Relaxed structures from a DFT study of C on As's site at the Ga core of the 30° Shockley partial in GaAs (F-43m)

They can include metastable forms and reference structures, such as a clean host or a free molecule. Learned potentials proposed many of the starting structures, and made any amorphous part.

The defect in the dipole's cell (As287CGa288, charge -1), relaxed in r2SCAN:
576
Lattice="21.4436 -19.6645 0.9696 20.3312 19.6645 -0.8532 0 0 16.0337" pbc="T T T"
As 12.493 9.403 -0.363
Ga 28.738 10.228 -0.285
As 17.196 6.131 -0.189
Ga 19.515 6.943 -0.152
Ga 26.465 6.95 -0.2
As 19.491 9.399 -0.168
As 26.435 9.397 -0.204
Ga 14.823 10.223 -0.246
Ga 21.809 10.214 -0.157
As 14.845 12.692 -0.228
As 21.921 2.855 -0.068
Ga 17.254 3.674 -0.123
Ga 24.221 3.677 -0.083
As 24.16 6.128 -0.147
As 21.813 12.669 -0.124
Ga 17.181 13.493 -0.144
Ga 24.128 13.49 -0.146
As 24.157 15.943 -0.073
As 17.235 15.951 -0.067
Ga 15.161 0.392 0.038
Ga 22.045 0.404 0.046
Ga 19.569 16.781 -0.029
As 12.898 -0.438 0.065
Ga 12.956 -2.892 0.263
Ga 26.856 -2.857 0.255
As 29.293 -6.939 0.407
As 31.65 -3.592 0.425
Ga 10.735 -6.253 0.47
Ga 31.619 -6.08 0.502
As 10.72 -3.847 0.472
As 8.405 -7.004 0.603
Ga 6.133 -2.877 0.738
Ga 34.003 -2.802 0.851
As 6.209 -0.413 0.927
Ga 3.952 0.418 0.968
As 41.162 -0.417 1.086
Ga 38.878 0.424 1.13
As 34.14 -0.36 1.238
As 4.221 2.874 1.206
Ga 6.591 3.662 1.286
As 6.639 6.13 1.375
Ga 34.47 3.744 1.504
As 34.523 6.188 1.525
Ga 8.984 6.918 1.548
As 32.167 3.002 1.58
Ga 11.326 10.245 1.615
As 11.416 2.792 1.674
As 13.687 6.121 1.716
Ga 29.929 6.967 1.651
As 29.908 9.411 1.685
Ga 13.73 3.656 1.788
Ga 27.725 3.695 1.836
As 27.632 6.142 1.795
Ga 16.012 6.943 1.797
As 15.998 9.405 1.772
As 22.966 9.394 1.845
Ga 18.325 10.215 1.832
Ga 25.277 10.21 1.81
As 25.27 12.657 1.842
As 18.44 2.858 1.906
As 25.418 2.866 1.91
Ga 20.748 3.673 1.924
As 20.686 6.127 1.862
Ga 22.997 6.942 1.857
As 18.338 12.673 1.862
Ga 20.662 13.491 1.888
As 9.512 -0.613 1.95
As 30.037 -0.403 1.99
Ga 11.703 0.356 2.047
Ga 25.506 0.416 2.042
As 20.706 15.947 1.965
Ga 23.028 16.779 1.955
As 16.299 -0.417 2.077
As 23.218 -0.417 2.064
Ga 18.588 0.406 2.052
As 18.681 -16.78 2.175
Ga 21.012 -15.958 2.161
As 21.098 -13.503 2.246
As 21.048 -3.684 2.189
Ga 16.406 -2.869 2.2
Ga 23.356 -2.869 2.197
Ga 16.491 -12.664 2.308
Ga 23.424 -12.689 2.262
As 16.505 -10.217 2.329
As 23.447 -10.23 2.289
Ga 18.813 -9.403 2.287
Ga 25.774 -9.42 2.337
As 18.794 -6.952 2.268
As 25.766 -6.96 2.31
Ga 14.161 -6.15 2.334
Ga 21.103 -6.137 2.256
As 14.115 -3.701 2.273
As 28.049 -3.682 2.296
Ga 30.362 -2.818 2.337
Ga 28.089 -6.141 2.383
Ga 32.165 0.686 2.35
As 30.448 -10.264 2.48
Ga 11.885 -9.438 2.454
As 11.873 -7.006 2.476
As 32.792 -6.938 2.538
Ga 9.556 -2.966 2.46
Ga 7.247 -6.194 2.627
Ga 35.133 -6.153 2.744
As 7.255 -3.758 2.696
As 35.191 -3.693 2.826
Ga 37.545 -2.888 2.923
Ga 7.526 0.378 2.929
As 2.81 -0.42 2.959
Ga 0.533 0.421 3.007
As 37.772 -0.434 3.129
Ga 35.5 0.381 3.199
As 7.782 2.827 3.298
As 35.61 2.861 3.45
Ga 33.388 7.002 3.549
Ga 10.162 3.581 3.601
Ga 31.089 3.847 3.644
As 10.16 6.071 3.585
As 12.494 9.402 3.645
As 31.063 6.258 3.674
Ga 12.489 6.923 3.693
Ga 28.752 10.215 3.715
As 14.937 2.848 3.834
As 28.852 2.867 3.849
As 17.193 6.131 3.821
Ga 26.473 6.954 3.807
As 19.491 9.399 3.842
As 26.442 9.4 3.803
Ga 14.826 10.214 3.767
As 14.849 12.678 3.79
As 21.937 2.858 3.936
Ga 17.253 3.672 3.889
Ga 24.242 3.677 3.911
As 24.169 6.129 3.86
Ga 19.514 6.942 3.858
Ga 21.81 10.215 3.853
As 21.815 12.67 3.885
Ga 17.182 13.486 3.872
Ga 24.133 13.492 3.863
As 24.168 15.946 3.936
Ga 28.92 0.393 4.015
As 17.237 15.943 3.957
Ga 19.569 16.776 3.988
As 12.812 -0.441 4.11
As 19.771 -0.412 4.065
As 26.641 -0.42 4.077
Ga 15.102 0.396 4.059
Ga 22.063 0.407 4.058
As 22.165 -16.782 4.157
Ga 17.571 -15.956 4.218
Ga 24.508 -15.962 4.181
As 17.579 -3.685 4.207
As 24.534 -3.692 4.225
Ga 19.878 -2.864 4.182
As 17.64 -13.5 4.29
As 24.582 -13.503 4.267
Ga 19.952 -12.681 4.26
Ga 26.92 -12.699 4.337
As 19.969 -10.225 4.288
Ga 15.353 -9.4 4.343
Ga 22.285 -9.412 4.29
As 15.331 -6.955 4.33
As 22.27 -6.956 4.27
Ga 17.633 -6.135 4.273
Ga 24.587 -6.146 4.298
Ga 12.946 -2.89 4.276
Ga 26.846 -2.865 4.262
As 13.054 -10.232 4.434
As 26.95 -10.231 4.354
As 29.296 -6.94 4.41
As 31.655 -3.586 4.404
Ga 29.284 -9.419 4.459
Ga 10.704 -6.17 4.481
Ga 31.624 -6.074 4.501
As 10.667 -3.727 4.487
As 8.404 -7.006 4.608
Ga 6.16 -2.902 4.744
Ga 34.036 -2.851 4.829
Ga 32.259 0.673 4.849
As 6.298 -0.437 4.897
Ga 4.013 0.41 4.962
As 41.163 -0.424 5.117
As 34.375 -0.432 5.221
Ga 38.889 0.421 5.167
As 4.225 2.871 5.21
Ga 6.592 3.666 5.288
As 6.64 6.133 5.379
Ga 34.514 3.769 5.468
As 34.544 6.203 5.533
As 32.232 2.993 5.63
Ga 8.986 6.916 5.556
Ga 11.324 10.245 5.622
As 11.394 2.794 5.681
As 13.681 6.115 5.726
Ga 29.915 7.004 5.708
As 29.904 9.436 5.719
Ga 13.722 3.646 5.801
Ga 27.686 3.694 5.837
As 27.629 6.143 5.809
Ga 16.008 6.938 5.809
As 15.997 9.401 5.787
Ga 18.324 10.212 5.843
Ga 25.281 10.206 5.82
As 18.451 2.861 5.914
As 25.396 2.86 5.933
Ga 20.764 3.674 5.931
As 20.689 6.127 5.87
Ga 23.002 6.939 5.864
As 22.969 9.391 5.853
As 18.34 12.67 5.876
As 25.269 12.652 5.853
Ga 20.663 13.491 5.899
As 30.266 -0.342 5.986
Ga 18.599 0.409 6.049
As 20.709 15.946 5.978
Ga 23.032 16.781 5.963
As 16.313 -0.417 6.062
As 23.221 -0.417 6.088
Ga 11.592 0.36 6.086
Ga 25.511 0.41 6.07
As 18.715 -16.782 6.204
Ga 21.035 -15.955 6.181
As 21.048 -3.682 6.202
Ga 16.41 -2.869 6.202
Ga 23.357 -2.869 6.209
As 21.104 -13.499 6.257
Ga 16.513 -12.656 6.309
Ga 23.427 -12.682 6.272
As 16.511 -10.21 6.338
As 23.453 -10.223 6.298
Ga 18.819 -9.398 6.297
Ga 25.78 -9.413 6.346
As 25.778 -6.95 6.317
As 18.795 -6.948 6.28
Ga 14.165 -6.15 6.338
Ga 21.105 -6.135 6.267
As 14.12 -3.702 6.275
As 28.077 -3.662 6.293
Ga 30.396 -2.783 6.318
Ga 11.89 -9.437 6.446
As 11.875 -7.006 6.45
Ga 28.104 -6.127 6.384
As 30.448 -10.266 6.489
As 32.788 -6.939 6.543
Ga 7.249 -6.21 6.643
Ga 9.539 -2.974 6.555
As 7.244 -3.773 6.724
Ga 35.131 -6.165 6.759
As 35.185 -3.705 6.84
Ga 37.536 -2.886 6.94
As 9.569 -0.606 7.005
As 2.831 -0.417 6.951
Ga 0.551 0.42 7.014
Ga 7.391 0.394 6.959
As 37.747 -0.427 7.165
Ga 35.491 0.462 7.212
As 7.759 2.831 7.306
As 35.613 2.908 7.454
Ga 10.153 3.572 7.618
As 10.155 6.066 7.597
Ga 33.394 7.002 7.561
Ga 31.096 3.758 7.688
As 31.089 6.194 7.688
Ga 12.485 6.923 7.701
As 12.491 9.403 7.654
As 14.944 2.844 7.84
As 17.196 6.132 7.829
Ga 26.47 6.946 7.822
As 26.439 9.393 7.816
Ga 14.823 10.217 7.781
Ga 28.747 10.211 7.75
As 14.846 12.684 7.809
As 28.837 2.894 7.863
Ga 17.255 3.675 7.893
Ga 24.245 3.677 7.938
As 24.166 6.127 7.874
Ga 19.515 6.943 7.865
As 19.492 9.398 7.851
Ga 21.81 10.213 7.86
As 21.814 12.668 7.894
Ga 17.181 13.49 7.882
Ga 24.129 13.489 7.872
As 24.157 15.942 7.946
Ga 29.028 0.456 7.959
As 21.939 2.857 7.955
As 17.234 15.949 7.97
Ga 19.57 16.78 8
As 12.894 -0.439 8.082
As 19.757 -0.411 8.079
As 26.737 -0.41 8.07
Ga 15.157 0.391 8.055
Ga 22.054 0.406 8.074
As 22.171 -16.782 8.18
Ga 24.514 -15.963 8.194
Ga 17.591 -15.946 8.233
As 17.573 -3.682 8.219
As 24.552 -3.681 8.231
Ga 19.874 -2.863 8.193
As 17.644 -13.492 8.302
As 24.584 -13.504 8.275
Ga 19.957 -12.676 8.271
Ga 26.923 -12.703 8.346
As 19.975 -10.221 8.297
Ga 22.291 -9.406 8.299
As 15.324 -6.956 8.34
As 22.279 -6.95 8.278
Ga 17.628 -6.134 8.283
Ga 24.598 -6.138 8.304
Ga 12.955 -2.893 8.281
Ga 26.871 -2.862 8.261
As 13.044 -10.224 8.443
As 26.95 -10.234 8.363
Ga 15.349 -9.402 8.352
As 29.292 -6.942 8.418
As 31.634 -3.598 8.408
Ga 29.283 -9.42 8.467
Ga 10.735 -6.255 8.488
Ga 31.619 -6.088 8.511
As 10.719 -3.849 8.489
As 8.409 -7.017 8.628
Ga 6.133 -2.878 8.755
Ga 33.995 -2.881 8.83
As 6.209 -0.414 8.947
Ga 3.952 0.417 8.991
As 41.17 -0.42 9.129
As 34.284 -0.422 9.169
Ga 38.89 0.427 9.184
As 4.22 2.873 9.227
Ga 6.591 3.662 9.305
As 6.638 6.131 9.393
Ga 34.53 3.763 9.501
Ga 32.227 0.687 9.607
As 34.533 6.2 9.55
Ga 8.984 6.919 9.566
Ga 11.325 10.246 9.632
As 11.415 2.792 9.69
As 13.686 6.122 9.732
Ga 29.941 6.943 9.736
As 29.915 9.393 9.735
As 32.213 3.057 9.779
Ga 13.73 3.656 9.803
As 27.635 6.144 9.825
Ga 16.011 6.941 9.817
As 15.999 9.403 9.796
Ga 25.277 10.209 9.828
As 18.44 2.858 9.921
Ga 20.749 3.674 9.938
Ga 27.725 3.702 9.897
As 20.685 6.127 9.878
Ga 22.996 6.942 9.875
As 22.967 9.393 9.862
Ga 18.325 10.214 9.852
As 18.339 12.672 9.885
As 25.272 12.655 9.858
Ga 20.663 13.49 9.908
As 9.511 -0.612 9.954
As 25.427 2.864 9.954
As 20.707 15.946 9.989
Ga 23.03 16.779 9.975
As 16.295 -0.418 10.094
As 23.254 -0.412 10.083
As 30.144 -0.394 10.073
Ga 11.7 0.356 10.064
Ga 18.583 0.406 10.068
Ga 25.557 0.414 10.06
As 18.69 -16.778 10.239
Ga 21.02 -15.956 10.201
As 21.057 -3.679 10.207
Ga 16.404 -2.87 10.218
Ga 23.368 -2.864 10.215
As 21.101 -13.5 10.269
Ga 16.505 -12.659 10.321
Ga 23.427 -12.685 10.282
As 16.509 -10.213 10.346
As 23.452 -10.225 10.308
Ga 18.818 -9.399 10.304
As 25.775 -6.952 10.327
As 18.798 -6.948 10.286
Ga 21.109 -6.133 10.274
As 14.114 -3.703 10.29
As 28.069 -3.67 10.309
Ga 25.779 -9.414 10.355
Ga 14.161 -6.152 10.353
Ga 28.101 -6.135 10.397
Ga 30.399 -2.847 10.358
As 30.447 -10.262 10.499
Ga 11.887 -9.443 10.475
As 11.872 -7.01 10.493
Ga 9.556 -2.963 10.476
As 32.786 -6.935 10.556
Ga 7.247 -6.193 10.644
As 7.256 -3.758 10.711
Ga 35.122 -6.141 10.773
As 35.157 -3.667 10.863
Ga 37.516 -2.878 10.945
Ga 7.532 0.38 10.944
As 2.811 -0.421 10.986
Ga 0.535 0.421 11.044
As 37.687 -0.413 11.158
Ga 35.431 0.502 11.236
As 7.786 2.828 11.314
As 35.525 2.933 11.543
Ga 10.165 3.582 11.618
As 10.162 6.073 11.602
Ga 33.383 6.994 11.591
As 31.098 6.146 11.738
Ga 12.49 6.925 11.709
As 12.494 9.405 11.663
Ga 28.748 10.225 11.741
As 14.935 2.847 11.849
As 17.193 6.128 11.837
Ga 26.469 6.955 11.836
As 26.44 9.401 11.821
Ga 14.823 10.222 11.786
As 14.843 12.692 11.813
As 28.892 2.914 11.924
Ga 17.251 3.671 11.903
Ga 24.226 3.679 11.935
As 24.165 6.13 11.878
Ga 19.512 6.941 11.874
As 19.492 9.397 11.858
Ga 21.81 10.214 11.869
As 21.818 12.669 11.901
Ga 17.177 13.497 11.888
Ga 24.135 13.491 11.878
As 21.927 2.857 11.952
As 24.172 15.945 11.952
As 17.223 15.957 11.974
Ga 19.56 16.781 12.005
As 12.809 -0.441 12.126
As 19.769 -0.415 12.075
As 26.708 -0.411 12.099
Ga 15.098 0.395 12.076
Ga 22.062 0.405 12.063
Ga 28.976 0.482 12.076
Ga 31.217 3.704 12.059
As 22.173 -16.782 12.189
Ga 24.514 -15.96 12.205
As 17.578 -3.689 12.224
As 24.552 -3.681 12.243
Ga 19.877 -2.867 12.197
Ga 17.531 -15.948 12.267
As 17.63 -13.497 12.315
As 24.583 -13.501 12.287
Ga 19.947 -12.68 12.282
As 19.968 -10.225 12.307
Ga 22.286 -9.408 12.308
As 15.329 -6.963 12.347
As 22.276 -6.951 12.287
Ga 17.631 -6.139 12.29
Ga 24.597 -6.138 12.316
Ga 12.946 -2.89 12.292
Ga 26.873 -2.861 12.285
Ga 26.922 -12.698 12.356
As 26.949 -10.23 12.372
Ga 15.35 -9.409 12.363
As 29.291 -6.939 12.431
As 31.628 -3.602 12.439
As 13.05 -10.24 12.452
Ga 29.282 -9.42 12.479
Ga 10.703 -6.169 12.498
Ga 31.618 -6.094 12.529
As 10.666 -3.725 12.503
As 8.401 -6.999 12.627
Ga 6.163 -2.899 12.758
Ga 33.957 -2.799 12.853
As 6.307 -0.436 12.913
Ga 4.024 0.411 12.979
As 41.121 -0.417 13.135
As 34.15 -0.307 13.188
Ga 38.833 0.428 13.195
As 4.235 2.871 13.228
Ga 6.599 3.667 13.306
As 6.643 6.134 13.396
Ga 34.142 3.686 13.563
As 34.489 6.134 13.565
Ga 8.989 6.918 13.574
Ga 11.327 10.246 13.641
Ga 32.193 1.081 13.671
As 11.396 2.794 13.697
C 32.218 3.04 13.695
As 13.682 6.115 13.742
Ga 29.933 6.999 13.727
As 29.902 9.432 13.73
Ga 13.723 3.646 13.817
As 27.633 6.145 13.828
Ga 16.008 6.938 13.824
As 15.998 9.401 13.8
Ga 25.276 10.208 13.836
As 18.443 2.858 13.928
As 25.376 2.86 13.95
Ga 20.751 3.674 13.945
Ga 27.662 3.692 13.9
As 20.685 6.126 13.885
Ga 22.996 6.941 13.881
As 22.966 9.392 13.869
Ga 18.325 10.213 13.857
As 18.34 12.672 13.887
As 25.268 12.654 13.87
Ga 20.664 13.491 13.912
As 20.711 15.947 13.988
Ga 23.034 16.782 13.975
As 16.311 -0.419 14.076
As 23.212 -0.422 14.087
As 30.223 -0.301 14.097
Ga 11.592 0.359 14.105
Ga 18.596 0.407 14.06
Ga 25.498 0.411 14.07
As 18.696 -16.78 14.231
Ga 21.024 -15.954 14.202
As 21.045 -3.689 14.216
Ga 16.408 -2.871 14.218
Ga 23.354 -2.873 14.223
As 21.1 -13.498 14.276
Ga 16.466 -12.703 14.334
Ga 23.426 -12.679 14.29
As 23.455 -10.219 14.316
Ga 18.799 -9.418 14.314
As 18.787 -6.962 14.297
As 25.785 -6.939 14.337
Ga 21.098 -6.144 14.283
As 14.118 -3.704 14.291
As 28.096 -3.633 14.327
As 16.488 -10.244 14.357
Ga 25.784 -9.406 14.365
Ga 14.164 -6.152 14.354
Ga 28.114 -6.11 14.411
Ga 30.435 -2.783 14.389
As 30.449 -10.264 14.507
Ga 11.886 -9.438 14.464
As 11.874 -7.007 14.465
As 32.787 -6.936 14.568
Ga 9.542 -2.972 14.572
Ga 7.245 -6.199 14.657
As 7.244 -3.764 14.739
Ga 35.118 -6.122 14.769
As 35.148 -3.646 14.856
Ga 37.509 -2.868 14.951
As 9.575 -0.606 15.035
As 2.83 -0.417 14.959
Ga 0.549 0.42 15.016
Ga 7.396 0.393 14.976
As 37.636 -0.404 15.174
Ga 35.347 0.48 15.29
As 7.763 2.83 15.323
Ga 31.252 3.664 15.406
As 35.512 2.926 15.453
Ga 10.155 3.573 15.635
As 10.157 6.066 15.614
Ga 33.367 7.004 15.573
As 31.094 6.127 15.67
Ga 12.486 6.922 15.718
As 28.909 2.918 15.847
As 14.944 2.844 15.857
Ga 28.92 0.483 16.022
As 19.75 -0.415 16.089
As 26.662 -0.41 16.083
As 22.177 -16.784 16.187
Ga 24.518 -15.962 16.206
Ga 17.516 -15.949 16.228
As 17.57 -3.686 16.233
As 24.541 -3.686 16.247
Ga 19.87 -2.867 16.206
As 17.625 -13.499 16.321
As 24.585 -13.503 16.29
Ga 19.943 -12.683 16.286
As 19.965 -10.228 16.313
Ga 22.283 -9.411 16.315
As 22.272 -6.955 16.294
Ga 17.625 -6.138 16.298
Ga 24.591 -6.142 16.322
Ga 26.924 -12.702 16.362
As 26.95 -10.233 16.38
Ga 15.343 -9.408 16.369
As 15.322 -6.96 16.356
As 13.039 -10.224 16.462
Ga 29.283 -9.418 16.484
